Relaxed structures: Pnma SrV2O6(001) on P3121 GeO2(10-11)

2 cells of SrV2O6(001) on 2 of GeO2(10-11), with [010] along [2-1-1-3]; the film is strained by +3.8% and −4.6% in the plane and +1.1% along its normal. The learned potential PET-MAD placed the film on the substrate, for up to three pairs of terminations. DFT then relaxed up to 6 Å on each side of the interface, with the rest of the substrate held and the rest of the film rigid, and the same atoms of each slab alone.

The interface (36 Ge, 144 O, 12 Sr and 24 V atoms), relaxed in r2SCAN+rVV10:
216
Lattice="2.4638 7.081 0 -9.855 0 0 0 0 53.76" pbc="T T F"
O -8.331 1.927 7.428
O -3.404 1.927 7.428
O -5.373 4.033 8.137
O -0.445 4.033 8.137
Ge -4.323 2.662 8.578
Ge 0.605 2.662 8.578
O -7.535 5.785 8.723
O -2.608 5.785 8.723
Ge -5.93 5.257 9.175
Ge -1.002 5.257 9.175
O -5.106 6.808 9.272
O -0.179 6.808 9.272
Ge -3.435 7.062 9.526
Ge 1.492 7.062 9.526
O -5.464 1.62 9.583
O -0.537 1.62 9.583
O -8.453 3.348 10.064
O -3.525 3.348 10.064
O -5.96 4.797 10.884
O -1.032 4.797 10.884
O -3.124 6.716 11.48
O 1.804 6.716 11.48
Ge -8.699 2.746 11.657
Ge -3.771 2.746 11.657
O -7.851 1.218 11.956
O -2.924 1.218 11.956
Ge -7.048 5.279 12.119
Ge -2.12 5.279 12.119
O -5.352 2.464 12.343
O -0.425 2.464 12.343
Ge -6.237 1 12.545
Ge -1.309 1 12.545
O -8.129 4.053 12.689
O -3.201 4.053 12.689
O -6.095 5.784 13.476
O -1.168 5.784 13.476
O -6.095 0.464 14.187
O -1.168 0.464 14.187
O -8.129 2.195 14.974
O -3.201 2.195 14.974
Ge -6.291 5.299 15.149
Ge -1.364 5.299 15.149
O -5.486 3.769 15.438
O -0.559 3.769 15.438
Ge -7.128 0.869 15.534
Ge -2.2 0.869 15.534
O -7.95 5.05 15.63
O -3.022 5.05 15.63
Ge -3.827 3.521 15.919
Ge 1.1 3.521 15.919
O -5.665 6.625 16.094
O -0.737 6.625 16.094
O -6.095 1.275 16.881
O -1.168 1.275 16.881
O -8.559 3.035 17.592
O -3.632 3.035 17.592
O -5.665 4.766 18.379
O -0.737 4.766 18.379
Ge -6.291 0.789 18.554
Ge -1.364 0.789 18.554
O -3.022 6.341 18.843
O 1.905 6.341 18.843
Ge -4.664 3.441 18.939
Ge 0.264 3.441 18.939
O -7.95 0.541 19.035
O -3.022 0.541 19.035
Ge -6.291 6.092 19.325
Ge -1.364 6.092 19.325
O -5.665 2.115 19.5
O -0.737 2.115 19.5
O -3.632 3.846 20.286
O 1.296 3.846 20.286
O -6.095 5.607 20.998
O -1.168 5.607 20.998
O -5.684 0.252 21.863
O -0.676 0.259 21.859
Ge 1.137 3.348 21.961
Ge -3.821 3.352 21.954
O -3.006 1.828 22.225
O -7.912 1.834 22.309
O -5.47 3.108 22.442
O -0.531 3.114 22.404
Ge -7.071 6 22.385
Ge -2.202 6.001 22.353
Ge -1.353 1.606 22.734
Ge -6.262 1.59 22.833
O -3.147 4.638 22.918
O -8.103 4.681 22.895
O -5.902 6.282 23.651
O -1.204 6.439 23.709
O -1.216 1.201 24.406
O -5.966 1.22 24.516
O -8.105 2.787 25.206
Ge -6.123 5.893 25.348
Ge -1.341 5.937 25.37
O -7.849 5.695 25.549
O -0.498 4.417 25.575
Ge -2.012 1.419 25.932
Ge -7 1.585 25.904
O -3.032 2.832 25.886
O -5.379 4.384 25.897
Ge 1.182 4.217 25.984
O -2.931 5.694 26.046
O -7.897 0.106 26.253
O -3.113 0.117 26.343
Ge -3.76 4.241 26.571
O -0.659 1.335 27.011
O -6.413 1.925 27.453
O 1.305 4.15 27.748
O -6.701 6.058 28.176
V -0.366 0.248 28.408
O -1.092 3.522 28.356
O -3.908 4.297 28.354
O 0.549 6.582 28.845
V 0.099 4.789 28.931
O -2.806 1.849 29.058
Sr -6.346 3.581 29.174
O -1.589 5.678 29.242
Sr -4.664 7.027 29.169
V -2.472 3.475 29.364
O -5.088 1.082 29.622
O 0.246 1.104 29.638
V -3.663 0.295 29.717
O 0.728 4.357 30.339
O -7.481 2.021 30.812
O -6.256 5.543 30.845
O -2.018 3.59 30.947
O -3.204 0.211 31.306
O -4.63 3.121 31.312
O -3.468 6.302 31.351
V -7.742 2.08 32.415
V -6.528 5.626 32.446
Sr -0.498 5.098 32.516
Sr -1.647 1.579 32.553
O 0.579 2.68 32.712
O 1.786 6.223 32.696
O -8.102 0.229 32.855
V -4.994 3.118 32.886
O -6.869 3.762 32.863
V -3.777 6.614 32.901
O -6.002 1.456 33.12
O -4.826 5.017 33.263
O -3.686 2.548 33.787
O -2.454 6.089 33.787
O -1.362 3.489 34.286
O -0.13 7.029 34.286
O -0.223 1.025 34.894
O 1.009 4.565 34.894
O -8.027 2.273 35.245
V -0.03 2.972 35.17
O -6.795 5.813 35.245
V 1.202 6.512 35.17
O -5.611 3.384 35.345
O -4.379 6.924 35.345
Sr -4.579 0.888 35.568
Sr -3.347 4.429 35.568
V -8.386 0.356 35.684
V -7.154 3.897 35.684
O -0.386 3.098 36.745
O 0.846 6.638 36.745
O -3.055 2.245 37.089
O -1.824 5.785 37.089
O -8.602 0.477 37.314
O -7.37 4.018 37.314
O -5.934 1.335 37.663
O -4.702 4.875 37.663
V -2.845 2.121 38.721
V -1.613 5.662 38.721
Sr -8.887 2.657 38.84
Sr -7.655 6.198 38.84
O -1.3 1.622 39.066
O -0.068 5.163 39.066
O -3.718 0.505 39.158
V -5.571 1.214 39.237
O -2.486 4.045 39.158
V -4.339 4.755 39.237
O -4.534 2.8 39.513
O -3.303 6.34 39.513
O -6.905 1.716 40.128
O -5.673 5.257 40.128
O -9.232 0.779 40.619
O -8 4.319 40.619
O -0.512 3.241 41.217
O 0.72 6.781 41.217
V -0.697 1.33 41.49
V 0.535 4.871 41.49
O -2.565 1.987 41.6
O -1.333 5.527 41.6
O -4.967 0.92 41.72
O -3.735 4.46 41.72
Sr -6.023 3.379 41.949
Sr -4.791 6.92 41.949
V -3.454 0.304 42.022
V -2.222 3.845 42.022
O -0.316 1.144 43.045
O 0.916 4.684 43.045
O -7.578 2.028 43.46
O -6.347 5.569 43.46
O -3.172 0.193 43.64
O -1.94 3.734 43.64
O -4.603 2.898 43.979
O -3.371 6.439 43.979
Sr -1.658 1.569 45.085
V -7.764 2.143 45.093
Sr -0.426 5.11 45.085
V -6.532 5.683 45.093
O -8.095 0.22 45.477
O 0.536 2.692 45.523
O -6.864 3.76 45.477
O 1.768 6.232 45.523
V -4.938 3.07 45.551
V -3.706 6.611 45.551
O -6.074 1.487 45.835
O -4.842 5.028 45.835
O -3.573 2.584 46.351
O -2.341 6.124 46.351

The strained slab of Pnma SrV2O6(001) alone (72 O, 12 Sr and 24 V atoms), relaxed in r2SCAN+rVV10:
108
Lattice="2.4638 7.081 0 -9.855 0 0 0 0 32" pbc="T T F"
O -9.09 0.815 6.86
O -7.858 4.355 6.86
O -0.507 3.256 7.369
O 0.725 6.797 7.369
O -4.98 0.917 7.716
V -0.603 1.286 7.66
O -2.534 1.991 7.715
O -3.748 4.457 7.716
V 0.629 4.827 7.66
O -1.302 5.531 7.715
V -3.467 0.242 8.123
Sr -5.938 3.307 8.108
V -2.235 3.783 8.123
Sr -4.706 6.847 8.108
O -0.275 1.117 9.233
O 0.958 4.658 9.233
O -7.463 1.933 9.554
O -6.231 5.473 9.554
O -3.238 0.209 9.752
O -2.006 3.75 9.752
O -4.596 2.879 10.153
O -3.365 6.419 10.153
V -7.749 2.026 11.173
V -6.517 5.566 11.173
Sr -1.698 1.579 11.255
Sr -0.466 5.119 11.255
O 0.605 2.662 11.489
O 1.837 6.203 11.489
O -8.084 0.189 11.604
O -6.852 3.73 11.604
V -4.985 3.063 11.705
V -3.753 6.603 11.705
O -6.029 1.441 11.98
O -4.798 4.981 11.98
O -3.664 2.526 12.584
O -2.432 6.066 12.584
O -1.34 3.466 13.083
O -0.109 7.006 13.083
O -0.201 1.002 13.691
O 1.031 4.543 13.691
O -8.006 2.25 14.042
V -0.008 2.949 13.967
O -6.774 5.79 14.042
V 1.223 6.489 13.967
O -5.59 3.361 14.142
O -4.358 6.902 14.142
Sr -4.557 0.865 14.365
Sr -3.325 4.406 14.365
V -8.364 0.334 14.481
V -7.133 3.874 14.481
O -0.364 3.075 15.543
O 0.868 6.616 15.543
O -3.034 2.222 15.886
O -1.802 5.763 15.886
O -8.58 0.454 16.111
O -7.348 3.995 16.111
O -5.912 1.312 16.46
O -4.68 4.853 16.46
V -2.823 2.099 17.518
V -1.591 5.639 17.518
Sr -8.865 2.634 17.637
Sr -7.633 6.175 17.637
O -1.278 1.6 17.863
O -0.047 5.14 17.863
O -3.696 0.482 17.955
V -5.55 1.191 18.035
O -2.464 4.023 17.955
V -4.318 4.732 18.035
O -4.513 2.777 18.31
O -3.281 6.318 18.31
O -6.883 1.694 18.925
O -5.651 5.234 18.925
O -9.211 0.756 19.416
O -7.979 4.297 19.416
O -0.491 3.218 20.014
O 0.741 6.758 20.014
V -0.675 1.307 20.287
V 0.556 4.848 20.287
O -2.543 1.964 20.397
O -1.311 5.505 20.397
O -4.945 0.897 20.517
O -3.714 4.438 20.517
Sr -6.002 3.357 20.746
Sr -4.77 6.897 20.746
V -3.433 0.281 20.819
V -2.201 3.822 20.819
O -0.294 1.121 21.842
O 0.938 4.662 21.842
O -7.557 2.006 22.257
O -6.325 5.546 22.257
O -3.151 0.17 22.437
O -1.919 3.711 22.437
O -4.582 2.875 22.776
O -3.35 6.416 22.776
Sr -1.636 1.547 23.882
V -7.742 2.12 23.89
Sr -0.404 5.087 23.882
V -6.51 5.661 23.89
O -8.074 0.197 24.274
O 0.558 2.669 24.32
V -4.917 3.048 24.348
O -6.842 3.737 24.274
O 1.789 6.21 24.32
V -3.685 6.588 24.348
O -6.052 1.464 24.632
O -4.82 5.005 24.632
O -3.551 2.561 25.148
O -2.319 6.101 25.148
